Relaxed surfaces of CoMnTe (F-43m)

Miller indices refer to the conventional cell with roughly a = 5.9 Å. A slab's termination, or an adsorbate's site, needn't be the most stable one. Unless it was free, the lattice is the bulk crystal's, which may come from another functional.

A (111) slab (4 Co, 4 Mn and 4 Te atoms, net moment 15.2 μB), relaxed in r2SCAN with the first 6 atoms held:
12
Lattice="4.1331 0 0 -2.0665 3.5794 0 0 0 26.0913" pbc="T T F"
Mn 0 0 10.515
Co 0 2.386 11.358
Te 2.067 1.193 12.202
Mn 0 2.386 13.889
Co 2.067 1.193 14.733
Te 0 0 15.577
Mn 2.067 1.193 7.192
Co 0 0 8.06
Te 0 2.386 8.783
Mn 2.067 1.193 17.308
Co 0 0 18.125
Te 0 2.386 19.053

A (110) slab (5 Co, 5 Mn and 5 Te atoms, net moment 19.9 μB), relaxed in r2SCAN:
15
Lattice="4.1331 0 0 0 5.8451 0 0 0 22.5462" pbc="T T F"
Te 2.067 4.359 6.982
Mn 2.067 1.48 7.172
Co 0 5.811 7.238
Te 0 1.496 9.226
Co 2.067 2.923 9.189
Mn 0 4.361 9.217
Co 0 0.007 11.273
Mn 2.067 1.486 11.273
Te 2.067 4.405 11.273
Te 0 1.496 13.321
Mn 0 4.361 13.329
Co 2.067 2.923 13.357
Co 0 5.811 15.308
Mn 2.067 1.48 15.374
Te 2.067 4.359 15.564

A (331) slab (8 Co, 8 Mn and 8 Te atoms, net moment 30.1 μB), relaxed in r2SCAN with the first 10 atoms held:
24
Lattice="4.1331 0 0 2.0665 9.0079 0 0 0 24.3372" pbc="T T F"
Co 4.133 6.637 10.157
Te 2.067 5.215 10.492
Mn 2.067 2.37 11.163
Co 4.133 0.948 11.498
Te 4.133 8.534 11.833
Mn 4.133 5.689 12.504
Co 2.067 4.267 12.839
Te 4.133 2.845 13.174
Mn 0 0 13.845
Co 4.133 7.586 14.18
Mn 2.067 1.602 7.196
Co 4.133 0.07 7.543
Te 4.133 7.552 7.696
Mn 4.133 4.73 8.374
Co 2.067 3.33 8.854
Te 4.133 1.99 9.184
Mn 2.067 8.062 9.81
Te 2.067 6.197 14.452
Mn 2.067 3.275 15.213
Co 4.133 1.881 15.592
Te 2.067 0.418 15.976
Mn 4.133 6.605 16.453
Co 2.067 5.175 16.719
Te 4.133 3.845 17.337

A (211) slab (18 Co, 18 Mn and 18 Te atoms, net moment 72 μB), relaxed in r2SCAN with the first 24 atoms held:
54
Lattice="8.2662 0 0 0 10.124 0 0 0 25.0181" pbc="T T F"
Co 2.067 0 10.719
Co 6.2 0 10.719
Te 2.067 2.531 10.719
Te 6.2 2.531 10.719
Mn 2.067 7.593 10.719
Mn 6.2 7.593 10.719
Mn 0 4.218 11.912
Mn 4.133 4.218 11.912
Co 0 6.749 11.912
Co 4.133 6.749 11.912
Te 0 9.28 11.912
Te 4.133 9.28 11.912
Mn 2.067 0.844 13.106
Mn 6.2 0.844 13.106
Co 2.067 3.375 13.106
Co 6.2 3.375 13.106
Te 2.067 5.906 13.106
Te 6.2 5.906 13.106
Co 0 0 14.299
Co 4.133 0 14.299
Te 0 2.531 14.299
Te 4.133 2.531 14.299
Mn 0 7.593 14.299
Mn 4.133 7.593 14.299
Te 0.004 2.698 7.031
Co 8.264 0.083 7.214
Mn 0.001 7.804 7.297
Mn 2.199 3.957 8.229
Mn 6.071 3.957 8.227
Te 2.17 9.315 8.237
Te 6.097 9.313 8.244
Co 2.03 6.733 8.384
Co 6.238 6.731 8.379
Mn 4.131 0.915 9.385
Te 4.135 5.863 9.45
Mn 0.001 0.794 9.453
Co 0.001 3.315 9.541
Te 0 5.81 9.507
Co 4.137 3.377 9.568
Te 6.2 9.26 15.427
Mn 6.195 4.309 15.492
Co 2.079 6.755 15.539
Co 6.186 6.76 15.454
Mn 2.069 4.196 15.567
Te 2.064 9.33 15.596
Mn 4.254 0.799 16.672
Mn 8.149 0.795 16.679
Co 4.258 3.398 16.684
Co 8.14 3.399 16.69
Te 0 5.983 16.808
Te 4.131 5.974 16.827
Co 6.2 0.001 17.778
Mn 6.199 7.705 17.824
Te 6.197 2.495 18.127
